Relaxed surfaces of Al4C3 (R-3m)

Miller indices refer to the conventional cell with roughly a = 3.3 Å, c = 24.9 Å. A slab's termination, or an adsorbate's site, needn't be the most stable one. Unless it was free, the lattice is the bulk crystal's, which may come from another functional.

A (0001) slab (8 Al and 6 C atoms), relaxed in r2SCAN:
14
Lattice="3.3372 0 0 -1.6686 2.8901 0 0 0 28.7273" pbc="T T F"
Al 0 0 7.053
C 1.669 0.963 7.272
Al 1.669 0.963 9.21
C 0 0 10.211
Al 0 1.927 11.201
C 0 1.927 13.115
Al 0 0 13.452
Al 0 1.927 15.275
C 0 0 15.612
Al 0 0 17.526
C 0 1.927 18.516
Al 1.669 0.963 19.517
C 1.669 0.963 21.455
Al 0 1.927 21.675
